Relaxed surfaces of Cu4Si (I4/m)

Miller indices refer to the conventional cell with roughly a = 5.7 Å, c = 3.7 Å. A slab's termination, or an adsorbate's site, needn't be the most stable one. Unless it was free, the lattice is the bulk crystal's, which may come from another functional.

A (121) slab (20 Cu and 5 Si atoms), relaxed in RPBE:
25
Lattice="4.4794 0 0 -2.1372 6.5236 0 0 0 22.6957" pbc="T T F"
Si 3.76 1.185 7.117
Cu 1.558 2.49 7.071
Cu -0.657 3.766 7.075
Cu 1.573 5.148 7.116
Cu -0.665 6.476 7.067
Cu 2.983 2.577 9.239
Si 0.819 3.881 9.167
Cu -1.356 5.152 9.213
Cu 0.886 6.493 9.222
Cu 0.728 1.265 9.272
Si 0 0 11.348
Cu 0.067 2.623 11.348
Cu 2.275 3.901 11.348
Cu 0.062 5.244 11.322
Cu 2.28 1.28 11.374
Cu 1.614 5.258 13.423
Cu 1.456 0.031 13.473
Cu 3.698 1.372 13.483
Si 1.524 2.642 13.529
Cu -0.64 3.946 13.457
Cu 3.007 0.047 15.629
Cu 0.769 1.376 15.58
Cu 2.999 2.758 15.62
Cu 0.784 4.033 15.625
Si -1.418 5.338 15.579

A (121) slab with Cl added as an adsorbate (1 Cl, 40 Cu and 10 Si atoms), relaxed in RPBE with the first 30 atoms held:
51
Lattice="2.3422 6.5236 0 -8.9588 0 0 0 0 22.6957" pbc="T T F"
Cu -7.401 2.49 5.821
Cu -2.921 2.49 5.821
Cu -5.136 3.766 5.825
Cu -0.657 3.766 5.825
Cu -5.144 6.476 5.817
Cu -0.665 6.476 5.817
Si -5.198 1.185 5.867
Si -0.719 1.185 5.867
Cu -2.906 5.148 5.866
Cu 1.573 5.148 5.866
Si -3.661 3.881 7.917
Si 0.819 3.881 7.917
Cu -8.231 1.265 8.022
Cu -3.751 1.265 8.022
Cu -5.976 2.577 7.989
Cu -1.497 2.577 7.989
Cu -5.835 5.152 7.963
Cu -1.356 5.152 7.963
Cu -3.593 6.493 7.972
Cu 0.886 6.493 7.972
Si -4.479 0 10.098
Si 0 0 10.098
Cu -6.679 1.28 10.124
Cu -2.2 1.28 10.124
Cu -4.412 2.623 10.098
Cu 0.067 2.623 10.098
Cu -6.684 3.901 10.098
Cu -2.204 3.901 10.098
Cu -4.417 5.244 10.072
Cu 0.062 5.244 10.072
Cu -2.869 5.26 12.139
Cu -7.517 0.032 12.246
Cu -3.023 0.034 12.182
Cu -5.25 1.354 12.201
Cu -0.763 1.353 12.237
Si -7.43 2.627 12.245
Cu -5.081 3.937 12.187
Cu 1.614 5.208 12.181
Si -2.897 2.641 12.307
Cu -0.632 3.928 12.251
Cu -5.928 0.012 14.347
Cu -3.721 1.354 14.302
Cu -5.911 2.712 14.288
Si -5.866 5.266 14.302
Si -1.449 5.347 14.259
Cu 0.825 6.496 14.304
Cu -8.154 1.246 14.381
Cu -1.522 2.708 14.414
Cu -3.682 4.012 14.367
Cu 0.833 4.019 14.431
Cl 0.1 2.521 16.236

A (121) slab with Cl added as an adsorbate (1 Cl, 40 Cu and 10 Si atoms), relaxed in RPBE with the first 30 atoms held:
51
Lattice="2.3422 6.5236 0 -8.9588 0 0 0 0 22.6957" pbc="T T F"
Cu -7.401 2.49 5.821
Cu -2.921 2.49 5.821
Cu -5.136 3.766 5.825
Cu -0.657 3.766 5.825
Cu -5.144 6.476 5.817
Cu -0.665 6.476 5.817
Si -5.198 1.185 5.867
Si -0.719 1.185 5.867
Cu -2.906 5.148 5.866
Cu 1.573 5.148 5.866
Si -3.661 3.881 7.917
Si 0.819 3.881 7.917
Cu -8.231 1.265 8.022
Cu -3.751 1.265 8.022
Cu -5.976 2.577 7.989
Cu -1.497 2.577 7.989
Cu -5.835 5.152 7.963
Cu -1.356 5.152 7.963
Cu -3.593 6.493 7.972
Cu 0.886 6.493 7.972
Si -4.479 0 10.098
Si 0 0 10.098
Cu -6.679 1.28 10.124
Cu -2.2 1.28 10.124
Cu -4.412 2.623 10.098
Cu 0.067 2.623 10.098
Cu -6.684 3.901 10.098
Cu -2.204 3.901 10.098
Cu -4.417 5.244 10.072
Cu 0.062 5.244 10.072
Cu -2.86 5.262 12.146
Cu -2.989 0.019 12.233
Cu -5.236 1.346 12.188
Cu -0.762 1.361 12.25
Cu -5.105 3.923 12.169
Cu -0.64 3.917 12.213
Cu 1.625 5.284 12.161
Cu -7.492 0.041 12.252
Si -7.428 2.62 12.277
Si -2.906 2.628 12.287
Cu -3.724 1.357 14.289
Cu -5.914 2.693 14.324
Cu -3.681 4 14.326
Cu 0.864 4.017 14.294
Si -5.833 5.221 14.256
Si -1.418 5.311 14.284
Cu -5.917 0.005 14.366
Cu -8.117 1.327 14.378
Cu -1.475 2.8 14.422
Cu 0.854 6.499 14.431
Cl -0.705 1.468 16.232

A (121) slab with Cl added as an adsorbate (1 Cl, 40 Cu and 10 Si atoms), relaxed in RPBE with the first 30 atoms held:
51
Lattice="2.3422 6.5236 0 -8.9588 0 0 0 0 22.6957" pbc="T T F"
Cu -7.401 2.49 5.821
Cu -2.921 2.49 5.821
Cu -5.136 3.766 5.825
Cu -0.657 3.766 5.825
Cu -5.144 6.476 5.817
Cu -0.665 6.476 5.817
Si -5.198 1.185 5.867
Si -0.719 1.185 5.867
Cu -2.906 5.148 5.866
Cu 1.573 5.148 5.866
Si -3.661 3.881 7.917
Si 0.819 3.881 7.917
Cu -8.231 1.265 8.022
Cu -3.751 1.265 8.022
Cu -5.976 2.577 7.989
Cu -1.497 2.577 7.989
Cu -5.835 5.152 7.963
Cu -1.356 5.152 7.963
Cu -3.593 6.493 7.972
Cu 0.886 6.493 7.972
Si -4.479 0 10.098
Si 0 0 10.098
Cu -6.679 1.28 10.124
Cu -2.2 1.28 10.124
Cu -4.412 2.623 10.098
Cu 0.067 2.623 10.098
Cu -6.684 3.901 10.098
Cu -2.204 3.901 10.098
Cu -4.417 5.244 10.072
Cu 0.062 5.244 10.072
Cu -7.499 0.049 12.22
Cu -3.035 0.028 12.196
Cu -5.266 1.382 12.24
Cu -0.769 1.359 12.237
Si -7.423 2.639 12.212
Si -2.94 2.646 12.218
Cu -5.129 3.933 12.239
Cu -0.615 3.935 12.225
Cu -2.865 5.235 12.154
Cu 1.609 5.229 12.192
Cu -5.921 0.009 14.329
Cu -1.498 0.043 14.348
Cu -8.204 1.328 14.348
Cu -3.709 1.371 14.295
Cu -1.548 2.753 14.307
Si -1.433 5.33 14.302
Si -5.869 5.37 14.267
Cu -5.939 2.748 14.401
Cu -3.713 4.024 14.388
Cu 0.736 4.065 14.44
Cl -7.555 2.615 16.253

A (121) slab with Cl added as an adsorbate (1 Cl, 40 Cu and 10 Si atoms), relaxed in RPBE with the first 30 atoms held:
51
Lattice="2.3422 6.5236 0 -8.9588 0 0 0 0 22.6957" pbc="T T F"
Cu -7.401 2.49 5.821
Cu -2.921 2.49 5.821
Cu -5.136 3.766 5.825
Cu -0.657 3.766 5.825
Cu -5.144 6.476 5.817
Cu -0.665 6.476 5.817
Si -5.198 1.185 5.867
Si -0.719 1.185 5.867
Cu -2.906 5.148 5.866
Cu 1.573 5.148 5.866
Si -3.661 3.881 7.917
Si 0.819 3.881 7.917
Cu -8.231 1.265 8.022
Cu -3.751 1.265 8.022
Cu -5.976 2.577 7.989
Cu -1.497 2.577 7.989
Cu -5.835 5.152 7.963
Cu -1.356 5.152 7.963
Cu -3.593 6.493 7.972
Cu 0.886 6.493 7.972
Si -4.479 0 10.098
Si 0 0 10.098
Cu -6.679 1.28 10.124
Cu -2.2 1.28 10.124
Cu -4.412 2.623 10.098
Cu 0.067 2.623 10.098
Cu -6.684 3.901 10.098
Cu -2.204 3.901 10.098
Cu -4.417 5.244 10.072
Cu 0.062 5.244 10.072
Cu -2.868 5.261 12.14
Cu -7.491 0.033 12.22
Cu -3.016 0.023 12.237
Cu -5.236 1.365 12.218
Cu -0.783 1.364 12.236
Cu -0.628 3.93 12.169
Cu -5.111 3.952 12.205
Cu 1.608 5.261 12.166
Si -7.418 2.648 12.256
Si -2.933 2.678 12.271
Cu -8.197 1.391 14.304
Cu -3.706 1.362 14.305
Cu -5.967 2.779 14.327
Cu -1.485 2.81 14.347
Si -5.894 5.358 14.308
Cu -5.918 0.047 14.351
Cu -1.492 0.045 14.367
Cu -3.677 4.062 14.363
Cu 0.749 4.057 14.352
Si -1.433 5.324 14.955
Cl -1.335 5.442 17.097

A (121) slab with OH added as an adsorbate (40 Cu, 1 H, 1 O and 10 Si atoms), relaxed in RPBE with the first 30 atoms held:
52
Lattice="2.3422 6.5236 0 -8.9588 0 0 0 0 22.6957" pbc="T T F"
Cu -7.401 2.49 5.821
Cu -2.921 2.49 5.821
Cu -5.136 3.766 5.825
Cu -0.657 3.766 5.825
Cu -5.144 6.476 5.817
Cu -0.665 6.476 5.817
Si -5.198 1.185 5.867
Si -0.719 1.185 5.867
Cu -2.906 5.148 5.866
Cu 1.573 5.148 5.866
Si -3.661 3.881 7.917
Si 0.819 3.881 7.917
Cu -8.231 1.265 8.022
Cu -3.751 1.265 8.022
Cu -5.976 2.577 7.989
Cu -1.497 2.577 7.989
Cu -5.835 5.152 7.963
Cu -1.356 5.152 7.963
Cu -3.593 6.493 7.972
Cu 0.886 6.493 7.972
Si -4.479 0 10.098
Si 0 0 10.098
Cu -6.679 1.28 10.124
Cu -2.2 1.28 10.124
Cu -4.412 2.623 10.098
Cu 0.067 2.623 10.098
Cu -6.684 3.901 10.098
Cu -2.204 3.901 10.098
Cu -4.417 5.244 10.072
Cu 0.062 5.244 10.072
Cu -2.873 5.26 12.144
Cu -7.498 0.037 12.219
Cu -3.02 0.019 12.232
Cu -5.233 1.364 12.216
Cu -0.792 1.369 12.242
Cu -0.628 3.928 12.169
Cu -5.116 3.953 12.21
Cu 1.603 5.263 12.167
Si -7.418 2.645 12.254
Si -2.936 2.683 12.272
Cu -5.925 0.056 14.345
Cu -3.702 1.348 14.308
Cu -8.204 1.398 14.307
Cu -5.958 2.77 14.332
Si -5.897 5.361 14.309
Cu -1.497 0.042 14.369
Cu -1.489 2.826 14.358
Cu -3.675 4.066 14.372
Cu 0.759 4.054 14.35
Si -1.448 5.322 15.044
O -1.435 5.323 16.74
H -1.035 6.101 17.16

A (121) slab with OH added as an adsorbate (40 Cu, 1 H, 1 O and 10 Si atoms), relaxed in RPBE with the first 30 atoms held:
52
Lattice="2.3422 6.5236 0 -8.9588 0 0 0 0 22.6957" pbc="T T F"
Cu -7.401 2.49 5.821
Cu -2.921 2.49 5.821
Cu -5.136 3.766 5.825
Cu -0.657 3.766 5.825
Cu -5.144 6.476 5.817
Cu -0.665 6.476 5.817
Si -5.198 1.185 5.867
Si -0.719 1.185 5.867
Cu -2.906 5.148 5.866
Cu 1.573 5.148 5.866
Si -3.661 3.881 7.917
Si 0.819 3.881 7.917
Cu -8.231 1.265 8.022
Cu -3.751 1.265 8.022
Cu -5.976 2.577 7.989
Cu -1.497 2.577 7.989
Cu -5.835 5.152 7.963
Cu -1.356 5.152 7.963
Cu -3.593 6.493 7.972
Cu 0.886 6.493 7.972
Si -4.479 0 10.098
Si 0 0 10.098
Cu -6.679 1.28 10.124
Cu -2.2 1.28 10.124
Cu -4.412 2.623 10.098
Cu 0.067 2.623 10.098
Cu -6.684 3.901 10.098
Cu -2.204 3.901 10.098
Cu -4.417 5.244 10.072
Cu 0.062 5.244 10.072
Cu -2.869 5.257 12.144
Cu -3.024 0.039 12.179
Cu -5.251 1.349 12.198
Cu -0.75 1.36 12.241
Si -7.434 2.625 12.232
Cu -5.081 3.935 12.19
Cu 1.615 5.213 12.186
Cu -7.516 0.034 12.252
Si -2.897 2.641 12.299
Cu -0.623 3.934 12.268
Cu -1.55 0 14.299
Cu -3.744 1.361 14.312
Cu -5.921 2.695 14.278
Si -5.865 5.256 14.312
Si -1.456 5.367 14.262
Cu -5.92 0.013 14.36
Cu -8.151 1.147 14.444
Cu -1.584 2.709 14.392
Cu -3.705 4.02 14.383
Cu 0.893 4.084 14.463
O 0.063 2.595 15.64
H 0.078 2.551 16.608

A (121) slab (40 Cu and 10 Si atoms), relaxed in RPBE with the first 30 atoms held:
50
Lattice="2.3422 6.5236 0 -8.9588 0 0 0 0 22.6957" pbc="T T F"
Cu -7.401 2.49 5.821
Cu -2.921 2.49 5.821
Cu -5.136 3.766 5.825
Cu -0.657 3.766 5.825
Cu -5.144 6.476 5.817
Cu -0.665 6.476 5.817
Si -5.198 1.185 5.867
Si -0.719 1.185 5.867
Cu -2.906 5.148 5.866
Cu 1.573 5.148 5.866
Si -3.661 3.881 7.917
Si 0.819 3.881 7.917
Cu -8.231 1.265 8.022
Cu -3.751 1.265 8.022
Cu -5.976 2.577 7.989
Cu -1.497 2.577 7.989
Cu -5.835 5.152 7.963
Cu -1.356 5.152 7.963
Cu -3.593 6.493 7.972
Cu 0.886 6.493 7.972
Si -4.479 0 10.098
Si 0 0 10.098
Cu -6.679 1.28 10.124
Cu -2.2 1.28 10.124
Cu -4.412 2.623 10.098
Cu 0.067 2.623 10.098
Cu -6.684 3.901 10.098
Cu -2.204 3.901 10.098
Cu -4.417 5.244 10.072
Cu 0.062 5.244 10.072
Cu -7.499 0.027 12.223
Cu -3.02 0.027 12.223
Cu -5.259 1.367 12.224
Cu -0.778 1.366 12.225
Cu -5.117 3.94 12.199
Cu -0.636 3.939 12.199
Cu -2.864 5.253 12.169
Cu 1.616 5.254 12.168
Si -7.426 2.642 12.263
Si -2.949 2.641 12.263
Cu -8.199 1.387 14.318
Cu -3.72 1.387 14.317
Cu -1.492 2.764 14.349
Si -5.912 5.343 14.321
Si -1.434 5.344 14.31
Cu -5.962 0.052 14.371
Cu -1.481 0.052 14.37
Cu -5.97 2.762 14.355
Cu -3.708 4.037 14.368
Cu 0.775 4.037 14.367
